Relaxed structures from a DFT study of interstitial B in a stack of amorphous HfO2 between TiN(001) electrodes with 5.2 more O per nm²

They can include metastable forms and reference structures, such as a clean host or a free molecule. Learned potentials proposed many of the starting structures, and made any amorphous part.

A periodic cell (BHf53N65O118Ti65), relaxed in r2SCAN:
302
Lattice="10.79 0 0 0 10.79 0 0.7237 -0.3621 28.615" pbc="T T T"
Ti 10.089 3.132 0.047
N 2.101 10.218 0.019
Ti 4.339 10.68 0.018
N 3.894 1.912 0.128
N 9.677 5.218 0.077
N 3 6.076 0.091
N 7.205 6.888 0.119
Ti 2.5 8.16 0.063
N 8.857 9.376 0.117
N 6.338 0.262 0.214
N 10.467 1.093 0.223
N 7.986 2.727 0.225
N 1.357 3.549 0.188
N 5.542 4.411 0.176
N 0.515 7.717 0.159
N 4.757 8.577 0.166
Ti 6.39 0.276 2.245
N 8.419 0.66 2.218
Ti 10.448 1.041 2.236
N 1.78 1.491 2.18
Ti 3.903 1.919 2.22
N 5.937 2.324 2.223
Ti 7.969 2.726 2.224
N 10.075 3.155 2.192
Ti 1.382 3.552 2.242
N 3.449 3.985 2.164
Ti 5.532 4.377 2.21
N 7.606 4.817 2.186
Ti 9.673 5.247 2.233
N 0.947 5.646 2.18
Ti 3.011 6.062 2.209
N 5.111 6.487 2.18
Ti 7.214 6.899 2.23
N 9.249 7.309 2.187
Ti 0.483 7.749 2.206
N 2.6 8.151 2.16
Ti 4.717 8.573 2.199
N 6.782 8.975 2.191
Ti 8.864 9.389 2.209
N 0.106 9.8 2.24
Ti 2.128 10.218 2.2
N 4.26 10.629 2.189
N 10.495 1.083 4.344
Ti 1.767 1.491 4.307
N 3.856 1.913 4.319
N 8.015 2.741 4.331
Ti 10.078 3.152 4.309
N 1.367 3.572 4.336
Ti 3.446 3.982 4.285
N 5.522 4.406 4.302
Ti 7.607 4.826 4.322
N 9.671 5.239 4.32
Ti 0.942 5.647 4.309
N 3.027 6.058 4.302
Ti 5.106 6.476 4.334
N 7.184 6.896 4.307
N 0.534 7.726 4.323
Ti 2.618 8.143 4.299
N 4.687 8.554 4.306
Ti 6.758 8.964 4.337
N 8.835 9.389 4.339
N 2.187 10.216 4.298
Ti 4.255 10.63 4.344
N 6.348 0.254 4.36
Ti 8.437 0.666 4.369
Ti 5.944 2.332 4.387
Ti 9.255 7.319 4.355
Ti 0.118 9.807 4.383
Ti 6.366 0.245 6.409
Ti 10.497 1.109 6.443
Ti 3.812 1.94 6.437
Ti 8.059 2.74 6.423
Ti 1.369 3.565 6.417
Ti 5.528 4.389 6.385
Ti 9.693 5.218 6.423
Ti 2.992 6.017 6.39
N 5.105 6.47 6.422
Ti 7.21 6.923 6.391
Ti 0.534 7.721 6.43
Ti 4.691 8.548 6.408
Ti 2.192 10.231 6.395
N 8.417 0.675 6.519
N 1.773 1.503 6.468
N 5.948 2.326 6.47
N 10.1 3.166 6.461
N 3.445 3.982 6.455
N 7.61 4.829 6.457
N 0.949 5.644 6.463
N 9.261 7.326 6.491
N 2.608 8.132 6.452
N 6.747 8.983 6.517
Ti 8.806 9.42 6.471
N 10.906 9.807 6.499
N 4.272 10.634 6.498
N 3.806 1.926 8.444
N 3.002 6.01 8.437
N 10.534 1.11 8.537
Ti 6.04 2.462 8.475
N 8.031 2.767 8.486
N 5.573 4.366 8.5
N 9.663 5.255 8.48
Ti 5.113 6.399 8.498
N 7.188 6.893 8.475
N 4.654 8.531 8.499
N 2.205 10.219 8.506
N 1.405 3.567 8.571
Ti 9.226 7.368 8.643
N 0.56 7.742 8.555
Ti 2.651 8.086 8.601
N 8.788 9.401 8.566
Ti 10.979 9.842 8.625
Ti 4.126 10.616 8.567
Ti 7.661 4.88 8.681
Ti 0.976 5.62 8.714
Ti 1.772 1.523 8.848
Ti 3.43 3.926 8.825
Ti 6.664 8.847 8.799
N 6.304 0.295 8.894
Ti 8.512 0.671 8.856
Ti 10.084 3.171 8.877
B 5.641 0.832 10.157
O 5.017 6.078 10.344
O 5.912 2.144 10.501
O 0.706 5.785 10.496
O 2.702 7.969 10.497
O 0.285 9.785 10.519
O 4.495 0.257 10.607
O 8.702 0.849 10.595
O 9.986 3.435 10.59
O 3.828 3.7 10.626
O 7.642 4.906 10.58
O 9.349 7.385 10.572
O 6.373 8.485 10.631
O 1.911 1.39 10.748
Hf 0.693 7.839 11.237
Hf 5.788 4.392 11.352
Hf 9.644 5.268 11.567
Hf 4.436 7.582 11.57
Hf 7.967 8.467 11.928
Hf 0.906 0.159 12.107
Hf 3.605 2.071 12.073
O 7.3 10.443 12.357
Hf 8.393 1.393 12.495
O 7.204 2.963 12.551
O 1.608 9.11 12.65
O 5.599 6.057 12.667
O 10.916 6.598 12.69
O 9.734 8.996 12.72
O 8.333 6.531 12.819
O 3.049 6.778 12.857
O 10.396 1.414 13.007
O 2.329 3.457 13.023
O 4.784 3.648 13.037
O 4.525 9.006 12.97
O 2.456 0.835 13.213
O 9.97 4.195 13.172
O 4.904 1.164 13.598
O 6.99 8.32 13.728
Hf 3.324 5.147 13.964
Hf 6.07 10.138 14.018
Hf 0.598 3.262 14.129
Hf 9.772 7.485 14.133
Hf 2.828 8.598 14.246
Hf 6.678 6.319 14.407
O 7.477 1.115 14.457
Hf 6.23 2.822 14.452
O 7.398 4.471 14.713
O 1.562 4.924 14.988
O 0.812 7.801 14.982
Hf 3.287 0.929 15.233
O 4.928 5.217 15.208
O 4.373 9.85 15.249
O 1.876 10.097 15.278
O 8.571 6.48 15.539
O 3.193 6.965 15.469
O 9.254 8.894 15.518
O 1.687 2.111 15.598
O 10.125 3.305 15.818
O 10.083 0.661 15.871
O 4.737 2.4 15.894
O 6.824 9.947 15.999
O 6.192 7.316 16.173
Hf 10.993 9.562 16.309
O 7.354 2.717 16.446
Hf 8.691 4.534 16.383
Hf 8.188 0.733 16.535
Hf 1.356 6.469 16.549
Hf 4.566 6.386 17.07
Hf 7.887 8.216 17.052
O 3.533 0.42 17.218
Hf 11.142 2.007 17.168
O 10.484 5.495 17.187
Hf 5.077 9.812 17.309
O 0.598 8.023 17.543
Hf 5.664 2.744 17.71
O 4.001 8.233 17.654
O 8.97 9.897 17.764
O 0.768 0.071 17.863
O 6.446 0.781 17.919
O 5.762 4.754 17.852
O 2.732 5.796 17.874
O 9.334 1.682 18.137
O 8.184 6.679 18.292
O 8.402 4.314 18.351
O 6.494 8.844 18.487
O 1.734 2.225 18.63
Hf 2.63 0.411 19.056
Hf 9.953 5.892 19.11
O 4.511 2.025 19.243
O 10.676 3.929 19.441
O 4.918 6.48 19.368
O 4.544 10.223 19.444
Hf 10.065 10.482 19.432
Hf 6.864 5.476 19.599
O 6.8 2.842 19.654
Hf 8.874 2.853 19.866
O 9.666 8.371 19.881
Hf 6.272 0.656 19.998
Hf 2.919 6.102 20.01
O 0.921 6.537 19.997
O 1.301 9.894 19.983
O 2.944 4.102 20.144
O 8.303 0.665 20.338
Hf 5.247 8.352 20.27
O 10.582 1.507 20.482
Hf 1.271 2.958 20.624
O 8.668 5.07 20.633
O 7.137 7.286 20.593
O 3.062 8.012 20.78
O 2.649 1.335 20.871
Hf 4.459 3.036 21.027
Hf 0.773 8.31 21.087
O 5.657 4.657 21.329
O 6.424 9.754 21.273
Hf 8.483 8.464 21.627
O 10.147 9.895 21.582
O 5.519 1.431 21.756
O 8.904 2.882 21.972
O 0.587 4.308 22.041
O 2.982 5.908 22.137
O 9.881 7.132 22.128
O 5.217 7.413 22.161
Hf 9.574 0.964 22.367
O 3.871 9.989 22.409
O 3.028 2.994 22.558
Hf 9.437 4.992 22.662
Hf 2.724 0.811 22.875
O 0.701 1.4 22.997
O 1.402 8.361 23.025
O 8.141 10.314 22.963
Hf 3.471 7.858 23.074
Hf 5.802 -0.165 23.173
Hf 5.867 5.608 23.169
O 7.729 5.992 23.191
Hf 2.01 4.732 23.47
O 4.231 1.153 24.218
O 6.418 3.771 24.249
O 10.896 5.739 24.186
O 6.823 1.121 24.414
O 9.295 3.887 24.414
O 3.945 4.515 24.401
O 6.58 9.187 24.447
O 9.442 1.184 24.532
O 1.861 -0.049 24.57
O 2.417 6.617 24.614
O 4.964 6.804 24.572
O 9.653 8.834 24.596
O 4.041 9.093 24.68
O 1.219 3.348 24.845
Hf 11.221 7.715 24.772
Hf 4.873 2.829 25.112
Hf 8.306 10.17 25.124
Hf 11.401 1.453 25.222
Hf 7.925 2.626 25.248
Hf 10.5 4.611 25.953
Hf 5.588 8.27 25.953
Hf 3.676 5.783 26.073
Hf 2.957 9.932 26.106
O 1.231 8.834 26.364
O 6.24 2.531 26.57
O 10.174 6.671 26.558
O 10.246 -0.192 26.733
O 8.081 0.986 26.745
O 2.271 1.052 26.739
O 8.489 4.211 26.73
O 1.693 5.25 26.746
O 7.509 8.821 26.728
O 10.639 2.672 26.799
O 4.034 3.783 26.759
O 5.696 6.255 26.79
O 3.597 7.811 26.809
O 4.953 10.153 26.789
Ti 11.363 9.558 28.052
Ti 9.139 0.395 28.22
Ti 6.728 1.91 28.241
Ti 10.004 6.888 28.364
Ti 8.294 4.44 28.521
Ti 2.457 1.153 28.582
Ti 4.179 3.589 28.61
Ti 1.677 5.247 28.585
Ti 5.892 6.122 28.586
Ti 7.532 8.622 28.558

A periodic cell (BHf53N65O118Ti65), relaxed in r2SCAN:
302
Lattice="10.79 0 0 0 10.79 0 0.7237 -0.3621 28.615" pbc="T T T"
Ti 3.478 3.966 0
N 2.122 10.232 0.02
Ti 4.361 10.693 0.018
N 3.916 1.926 0.134
Ti 10.113 3.15 0.057
N 9.696 5.229 0.084
N 3.022 6.088 0.099
N 7.227 6.9 0.125
Ti 2.514 8.17 0.065
N 8.88 9.393 0.109
N 6.364 0.273 0.203
N 10.496 1.111 0.229
N 8.008 2.744 0.227
N 1.384 3.562 0.197
N 5.565 4.424 0.185
N 0.54 7.727 0.163
N 4.785 8.592 0.164
Ti 6.418 0.298 2.233
N 8.448 0.678 2.213
Ti 10.48 1.057 2.24
N 1.807 1.508 2.191
Ti 3.928 1.935 2.227
N 5.964 2.339 2.215
Ti 7.999 2.746 2.23
N 10.103 3.17 2.202
N 3.474 4.001 2.176
Ti 5.561 4.397 2.224
N 7.63 4.832 2.196
Ti 9.691 5.262 2.244
N 0.973 5.658 2.192
Ti 3.042 6.074 2.216
N 5.136 6.5 2.184
Ti 7.236 6.906 2.228
N 9.275 7.322 2.186
Ti 0.516 7.768 2.212
N 2.628 8.166 2.162
Ti 4.734 8.582 2.193
N 6.809 8.989 2.195
Ti 8.898 9.404 2.206
N 0.135 9.817 2.237
Ti 2.154 10.238 2.201
N 4.288 10.646 2.186
Ti 1.407 3.561 2.252
N 6.38 0.277 4.331
Ti 1.81 1.517 4.327
N 3.89 1.932 4.333
Ti 10.113 3.173 4.317
N 1.399 3.589 4.347
Ti 3.471 3.999 4.305
N 5.549 4.414 4.335
Ti 7.634 4.824 4.342
N 9.697 5.249 4.329
Ti 0.97 5.654 4.324
N 3.054 6.076 4.311
Ti 5.135 6.497 4.336
N 7.21 6.908 4.303
N 0.561 7.742 4.326
Ti 2.641 8.159 4.308
N 4.715 8.573 4.287
N 8.868 9.408 4.314
N 2.22 10.235 4.306
Ti 4.299 10.649 4.333
Ti 8.453 0.697 4.359
N 10.525 1.103 4.351
Ti 5.965 2.34 4.361
N 8.037 2.756 4.35
Ti 9.283 7.324 4.353
Ti 6.789 8.997 4.359
Ti 0.143 9.829 4.38
Ti 6.4 0.323 6.431
Ti 3.892 1.957 6.449
Ti 1.409 3.578 6.439
Ti 5.552 4.377 6.436
Ti 9.713 5.22 6.431
Ti 3.042 6.033 6.404
N 5.135 6.483 6.431
Ti 7.227 6.891 6.392
Ti 0.571 7.745 6.434
N 2.634 8.156 6.447
Ti 4.685 8.578 6.385
Ti 8.88 9.441 6.428
Ti 2.217 10.268 6.417
N 8.462 0.699 6.495
Ti 10.522 1.136 6.453
N 1.82 1.528 6.504
N 5.969 2.348 6.504
Ti 8.046 2.753 6.464
N 10.122 3.179 6.474
N 3.477 3.999 6.48
N 7.628 4.829 6.49
N 0.978 5.661 6.478
N 9.285 7.335 6.477
N 6.787 8.995 6.455
N 10.948 9.832 6.492
N 4.306 10.659 6.493
N 6.398 0.278 8.526
N 3.894 1.933 8.514
N 8.034 2.755 8.536
N 9.675 5.266 8.492
N 3.045 6.046 8.462
Ti 5.158 6.505 8.493
N 7.211 6.931 8.475
Ti 2.693 8.159 8.544
N 4.689 8.566 8.454
Ti 6.739 8.989 8.466
N 8.849 9.416 8.508
N 2.265 10.242 8.494
N 10.562 1.125 8.552
N 1.431 3.591 8.566
N 5.585 4.398 8.576
Ti 9.217 7.378 8.577
N 0.573 7.772 8.565
Ti 10.961 9.874 8.609
Ti 4.301 10.646 8.602
Ti 7.674 4.833 8.665
Ti 0.982 5.644 8.702
Ti 8.462 0.679 8.825
Ti 1.867 1.534 8.771
Ti 5.968 2.317 8.816
Ti 3.447 4.018 8.84
Ti 10.128 3.165 8.889
O 5.186 6.336 10.385
O 0.693 5.81 10.514
O 9.285 7.431 10.546
O 2.657 8.01 10.476
O 0.274 9.82 10.516
O 8.583 0.632 10.605
O 5.721 2.461 10.636
O 10.049 3.444 10.594
O 7.649 4.889 10.602
O 6.212 8.887 10.594
O 4.691 -0.01 10.747
O 2.143 1.405 10.7
O 3.709 3.96 10.665
Hf 0.68 7.863 11.128
B 5.814 10.145 11.133
Hf 5.72 4.5 11.201
Hf 9.635 5.27 11.542
Hf 4.183 7.502 11.686
Hf 7.848 8.289 11.805
Hf 1.095 0.222 12.014
Hf 3.849 2.011 11.984
O 6.709 10.45 12.161
Hf 8.549 0.951 12.564
O 10.704 6.824 12.628
O 7.599 2.603 12.701
O 1.444 9.111 12.651
O 5.295 6.013 12.785
O 8.189 6.493 12.759
O 9.206 9.272 12.775
O 10.534 1.377 12.931
O 2.808 6.723 12.887
O 5.002 3.57 12.977
O 4.379 8.956 13.002
O 2.503 3.309 13.075
O 2.654 0.716 13.156
O 10.112 4.321 13.171
O 4.986 1.11 13.642
O 6.85 8.249 13.678
Hf 3.431 5.038 13.843
Hf 0.677 3.292 14.11
Hf 9.585 7.589 14.129
Hf 5.958 10.01 14.142
Hf 6.41 2.607 14.346
Hf 2.67 8.627 14.283
O 7.517 0.719 14.443
Hf 6.54 6.274 14.454
O 7.281 4.442 14.701
O 1.663 4.918 14.928
O 0.656 7.817 14.964
Hf 3.302 0.963 15.224
O 4.791 5.286 15.279
O 4.299 9.824 15.3
O 1.802 10.126 15.307
O 8.517 6.458 15.481
O 9.136 8.952 15.548
O 1.693 2.101 15.583
O 3.112 7.152 15.587
O 10.152 3.277 15.749
O 10.076 0.638 15.86
O 4.792 2.369 15.863
O 6.732 9.843 16.097
O 6.155 7.27 16.223
O 7.419 2.585 16.316
Hf 8.69 4.48 16.308
Hf 10.938 9.536 16.342
Hf 8.189 0.604 16.541
Hf 1.321 6.449 16.486
Hf 11.123 1.98 17.145
O 10.446 5.451 17.117
Hf 4.494 6.386 17.129
Hf 7.827 8.187 17.123
O 3.506 0.431 17.22
Hf 5.029 9.818 17.377
O 0.522 7.958 17.538
Hf 5.7 2.729 17.662
O 5.748 4.738 17.835
O 4.008 8.233 17.824
O 8.97 9.858 17.791
O 0.75 0.044 17.865
O 6.456 0.766 17.93
O 2.653 5.8 17.875
O 9.333 1.64 18.133
O 8.385 4.253 18.264
O 8.164 6.638 18.31
O 6.485 8.84 18.543
O 1.703 2.208 18.62
Hf 2.597 0.406 19.055
Hf 9.957 5.853 19.057
O 4.52 2.063 19.196
O 10.672 3.92 19.411
O 4.882 6.427 19.392
O 4.528 10.256 19.47
Hf 10.055 10.488 19.457
Hf 6.841 5.441 19.599
O 6.806 2.85 19.653
Hf 8.871 2.843 19.848
O 9.617 8.405 19.893
Hf 6.265 0.661 20.012
Hf 2.867 6.106 20.022
O 0.868 6.54 20.011
O 1.278 9.889 19.996
O 2.919 4.105 20.126
O 8.292 0.665 20.349
Hf 5.209 8.335 20.267
O 10.573 1.512 20.489
Hf 1.263 2.959 20.627
O 8.668 5.05 20.584
O 7.101 7.257 20.596
O 3.032 8.012 20.789
O 2.65 1.343 20.855
Hf 4.439 3.036 20.998
Hf 0.729 8.309 21.112
O 5.645 4.638 21.334
O 6.399 9.742 21.278
Hf 8.44 8.466 21.613
O 10.133 9.902 21.604
O 5.493 1.435 21.75
O 8.893 2.891 21.96
O 0.572 4.311 22.031
O 2.959 5.907 22.134
O 9.843 7.141 22.128
O 5.189 7.407 22.16
Hf 9.56 0.974 22.374
O 3.846 9.994 22.409
O 2.993 3.003 22.53
Hf 9.425 4.993 22.651
Hf 2.709 0.822 22.871
O 0.692 1.399 22.999
O 1.383 8.356 23.037
O 8.118 10.331 22.965
Hf 3.452 7.863 23.079
Hf 5.778 -0.166 23.185
Hf 5.848 5.599 23.168
O 7.711 5.977 23.174
Hf 1.998 4.729 23.47
O 4.215 1.168 24.21
O 10.893 5.744 24.179
O 6.416 3.779 24.259
O 6.797 1.135 24.422
O 9.292 3.895 24.408
O 3.938 4.505 24.395
O 6.581 9.186 24.442
O 9.434 1.194 24.53
O 1.862 -0.044 24.576
O 2.416 6.621 24.618
O 4.962 6.803 24.576
O 9.659 8.852 24.611
O 4.055 9.106 24.674
O 1.21 3.347 24.841
Hf 11.216 7.717 24.798
Hf 4.881 2.826 25.121
Hf 8.298 10.178 25.119
Hf 11.395 1.446 25.234
Hf 7.925 2.635 25.25
Hf 10.508 4.614 25.949
Hf 5.595 8.271 25.956
Hf 3.685 5.786 26.07
Hf 2.97 9.942 26.107
O 1.245 8.844 26.373
O 6.251 2.54 26.581
O 10.193 6.676 26.561
O 10.286 -0.152 26.731
O 8.099 0.995 26.739
O 2.296 1.065 26.739
O 8.504 4.218 26.73
O 7.521 8.826 26.719
O 10.659 2.684 26.807
O 4.05 3.794 26.763
O 1.706 5.251 26.75
O 5.708 6.262 26.793
O 3.61 7.819 26.808
O 4.967 10.16 26.785
Ti 11.384 9.581 28.058
Ti 9.161 0.418 28.217
Ti 6.745 1.923 28.252
Ti 10.032 6.896 28.377
Ti 8.317 4.448 28.521
Ti 7.556 8.638 28.546
Ti 2.483 1.17 28.581
Ti 1.699 5.256 28.59
Ti 5.913 6.132 28.59

A periodic cell (BHf53N65O118Ti65), relaxed in r2SCAN:
302
Lattice="10.79 0 0 0 10.79 0 0.7237 -0.3621 28.615" pbc="T T T"
Ti 10.075 3.127 0.045
Ti 3.452 3.945 0.006
N 2.084 10.213 0.024
Ti 4.324 10.668 0.03
N 3.876 1.908 0.124
N 9.667 5.208 0.088
N 2.989 6.073 0.105
N 7.194 6.877 0.123
Ti 2.483 8.141 0.06
N 8.845 9.368 0.114
N 6.332 0.252 0.2
N 10.46 1.092 0.228
N 7.977 2.722 0.226
N 1.345 3.538 0.212
N 5.53 4.401 0.179
N 0.505 7.705 0.163
N 4.75 8.566 0.158
Ti 6.373 0.264 2.225
N 8.409 0.651 2.213
Ti 10.445 1.036 2.236
N 1.767 1.481 2.198
Ti 3.885 1.912 2.22
N 5.924 2.314 2.209
Ti 7.965 2.711 2.232
N 10.061 3.146 2.213
N 3.436 3.979 2.175
Ti 5.518 4.379 2.224
N 7.591 4.808 2.196
Ti 9.656 5.235 2.248
N 0.935 5.635 2.196
Ti 2.998 6.045 2.217
N 5.098 6.476 2.183
Ti 7.204 6.891 2.227
N 9.236 7.296 2.188
Ti 0.474 7.734 2.215
N 2.589 8.143 2.161
Ti 4.706 8.554 2.196
N 6.77 8.962 2.184
Ti 8.851 9.385 2.207
N 0.095 9.792 2.24
Ti 2.116 10.215 2.19
N 4.253 10.62 2.166
Ti 1.368 3.547 2.265
N 6.333 0.243 4.346
N 10.472 1.067 4.333
N 3.85 1.9 4.322
N 7.983 2.728 4.331
Ti 3.444 3.971 4.301
N 5.506 4.386 4.323
Ti 7.574 4.808 4.335
N 9.652 5.23 4.324
Ti 0.935 5.65 4.333
N 3.014 6.052 4.315
Ti 5.089 6.47 4.335
N 7.164 6.887 4.309
N 0.52 7.72 4.325
Ti 2.607 8.144 4.312
N 4.675 8.549 4.308
Ti 6.739 8.963 4.329
N 8.818 9.375 4.329
N 2.181 10.2 4.291
Ti 4.254 10.62 4.277
Ti 8.405 0.652 4.358
Ti 1.763 1.469 4.364
Ti 5.932 2.31 4.358
Ti 10.05 3.141 4.359
N 1.355 3.561 4.356
Ti 9.233 7.305 4.355
Ti 10.891 9.791 4.374
Ti 10.442 1.055 6.431
Ti 3.883 1.894 6.433
Ti 7.956 2.702 6.411
Ti 1.392 3.586 6.395
Ti 5.485 4.358 6.411
Ti 9.656 5.237 6.42
Ti 2.995 6.022 6.416
N 5.087 6.462 6.443
Ti 7.171 6.901 6.403
Ti 0.519 7.714 6.425
Ti 4.682 8.579 6.409
Ti 8.771 9.394 6.447
Ti 2.229 10.213 6.398
N 4.262 10.617 6.424
Ti 6.309 0.231 6.468
N 8.387 0.653 6.492
N 1.77 1.49 6.472
N 5.917 2.304 6.495
N 10.065 3.152 6.491
N 3.426 3.961 6.479
N 7.572 4.808 6.471
N 0.937 5.635 6.489
N 9.236 7.314 6.489
N 2.602 8.128 6.456
N 6.729 8.962 6.498
N 10.896 9.789 6.489
N 10.482 1.077 8.471
Ti 1.802 1.396 8.474
N 3.841 1.903 8.485
N 7.983 2.734 8.519
Ti 9.914 3.151 8.513
N 5.538 4.355 8.526
N 9.63 5.239 8.482
N 3.002 6.002 8.459
Ti 5.1 6.413 8.521
N 7.166 6.886 8.463
N 4.648 8.549 8.522
N 2.227 10.219 8.494
N 6.301 0.223 8.602
Ti 9.181 7.331 8.635
N 0.54 7.748 8.559
Ti 2.655 8.186 8.595
N 8.782 9.387 8.557
Ti 10.899 9.815 8.621
Ti 7.6 4.839 8.656
Ti 0.961 5.724 8.702
Ti 8.429 0.641 8.837
Ti 5.95 2.297 8.797
N 1.382 3.518 8.827
Ti 6.635 8.934 8.777
Ti 3.502 3.965 8.873
Ti 4.21 -0.061 9.053
B 0.888 2.965 10.148
O 5.106 6.135 10.376
O 10.416 3.344 10.506
O 0.691 5.827 10.5
O 2.665 7.999 10.496
O 0.31 9.845 10.505
O 8.646 0.869 10.568
O 5.735 2.442 10.613
O 7.724 4.845 10.586
O 9.332 7.382 10.559
O 6.366 8.541 10.61
O 3.956 0.337 10.745
O 1.572 1.855 10.665
O 3.727 3.851 10.664
Hf 5.847 4.416 11.331
Hf 0.663 7.884 11.266
Hf 9.681 5.27 11.572
Hf 4.393 7.612 11.57
Hf 7.942 8.419 11.909
Hf 3.813 2.092 12.012
Hf 0.969 0.228 12.077
O 7.321 10.373 12.381
Hf 8.416 1.29 12.504
O 7.323 2.908 12.593
O 10.893 6.593 12.701
O 9.727 8.948 12.667
O 1.589 9.167 12.653
O 5.466 6.114 12.764
O 8.326 6.479 12.805
O 2.98 6.848 12.848
O 10.402 1.297 12.995
O 2.447 3.525 13.048
O 4.905 3.667 13.042
O 4.544 9.018 12.969
O 2.514 0.941 13.12
O 10.069 4.108 13.075
O 4.972 1.164 13.592
O 7.028 8.288 13.753
Hf 3.428 5.206 13.916
Hf 6.103 10.112 14.035
Hf 9.754 7.508 14.135
Hf 0.739 3.364 14.164
Hf 2.835 8.625 14.233
Hf 6.319 2.793 14.443
Hf 6.661 6.318 14.438
O 7.506 1.053 14.482
O 7.421 4.486 14.722
O 1.626 5 14.974
O 0.811 7.837 14.962
Hf 3.329 0.96 15.196
O 4.387 9.866 15.247
O 1.89 10.16 15.222
O 4.939 5.234 15.264
O 3.229 7.031 15.475
O 9.267 8.93 15.514
O 1.727 2.137 15.591
O 8.581 6.501 15.55
O 10.192 3.375 15.821
O 10.105 0.703 15.868
O 4.788 2.4 15.877
O 6.837 9.927 16.021
O 6.21 7.325 16.199
Hf 11.022 9.608 16.274
O 7.403 2.719 16.436
Hf 8.722 4.558 16.388
Hf 8.211 0.724 16.541
Hf 1.387 6.529 16.551
Hf 4.583 6.397 17.09
Hf 7.906 8.228 17.067
O 3.551 0.443 17.195
Hf 11.16 2.037 17.162
O 10.506 5.567 17.195
Hf 5.089 9.826 17.31
O 0.684 8.105 17.524
Hf 5.693 2.754 17.695
O 4.027 8.249 17.694
O 0.793 0.096 17.846
O 8.995 9.909 17.763
O 6.465 0.791 17.91
O 5.789 4.761 17.86
O 2.746 5.815 17.874
O 9.363 1.69 18.141
O 8.434 4.319 18.349
O 8.191 6.681 18.303
O 6.516 8.865 18.501
O 1.75 2.243 18.628
Hf 2.648 0.428 19.036
Hf 9.964 5.892 19.125
O 4.53 2.047 19.225
O 10.696 3.939 19.441
O 4.932 6.48 19.376
O 4.558 10.246 19.44
Hf 10.095 10.497 19.422
O 6.827 2.843 19.643
Hf 6.877 5.479 19.602
Hf 8.894 2.857 19.867
O 9.688 8.383 19.866
Hf 6.293 0.665 19.987
Hf 2.93 6.11 20.009
O 0.935 6.552 19.988
O 1.321 9.909 19.974
O 2.955 4.112 20.136
O 8.324 0.665 20.336
Hf 5.255 8.363 20.261
O 10.6 1.516 20.484
Hf 1.29 2.963 20.629
O 8.674 5.064 20.638
O 7.149 7.291 20.595
O 3.069 8.02 20.781
O 2.674 1.338 20.861
Hf 4.465 3.039 21.017
Hf 0.791 8.324 21.077
O 5.666 4.653 21.33
O 6.434 9.762 21.264
Hf 8.499 8.474 21.608
O 10.167 9.901 21.576
O 5.535 1.441 21.743
O 8.914 2.88 21.974
O 0.587 4.314 22.037
O 2.986 5.91 22.136
O 9.883 7.134 22.115
O 5.223 7.414 22.156
Hf 9.583 0.964 22.364
O 3.887 9.99 22.413
O 3.014 3.001 22.54
Hf 9.438 4.988 22.665
Hf 2.732 0.811 22.868
O 0.71 1.403 22.994
O 1.407 8.362 23.023
O 8.149 10.308 22.957
Hf 3.477 7.855 23.072
Hf 5.818 -0.155 23.153
Hf 5.87 5.608 23.167
O 7.732 5.984 23.198
Hf 2.009 4.733 23.465
O 4.241 1.166 24.199
O 10.888 5.739 24.187
O 6.416 3.77 24.258
O 6.837 1.12 24.405
O 9.296 3.88 24.417
O 3.938 4.505 24.403
O 6.562 9.199 24.447
O 9.45 1.177 24.528
O 1.869 -0.042 24.571
O 2.411 6.606 24.613
O 4.96 6.798 24.57
O 9.649 8.829 24.596
O 4.013 9.075 24.688
O 1.216 3.35 24.844
Hf 11.22 7.713 24.763
Hf 4.872 2.83 25.119
Hf 8.299 10.166 25.119
Hf 11.403 1.455 25.214
Hf 7.926 2.62 25.251
Hf 10.496 4.611 25.954
Hf 5.576 8.268 25.951
Hf 3.668 5.773 26.072
Hf 2.947 9.922 26.112
O 1.222 8.825 26.362
O 6.238 2.518 26.574
O 10.169 6.663 26.563
O 10.249 -0.199 26.739
O 8.088 0.976 26.736
O 2.268 1.055 26.739
O 8.487 4.206 26.733
O 7.501 8.809 26.719
O 10.639 2.669 26.802
O 4.027 3.779 26.768
O 1.687 5.238 26.756
O 5.682 6.245 26.791
O 3.585 7.797 26.814
O 4.936 10.141 26.787
Ti 11.348 9.554 28.049
Ti 9.125 0.392 28.22
Ti 6.71 1.906 28.253
Ti 9.998 6.876 28.369
Ti 8.282 4.426 28.523
Ti 7.523 8.615 28.547
Ti 2.45 1.156 28.571
Ti 1.663 5.24 28.595
Ti 5.881 6.117 28.588
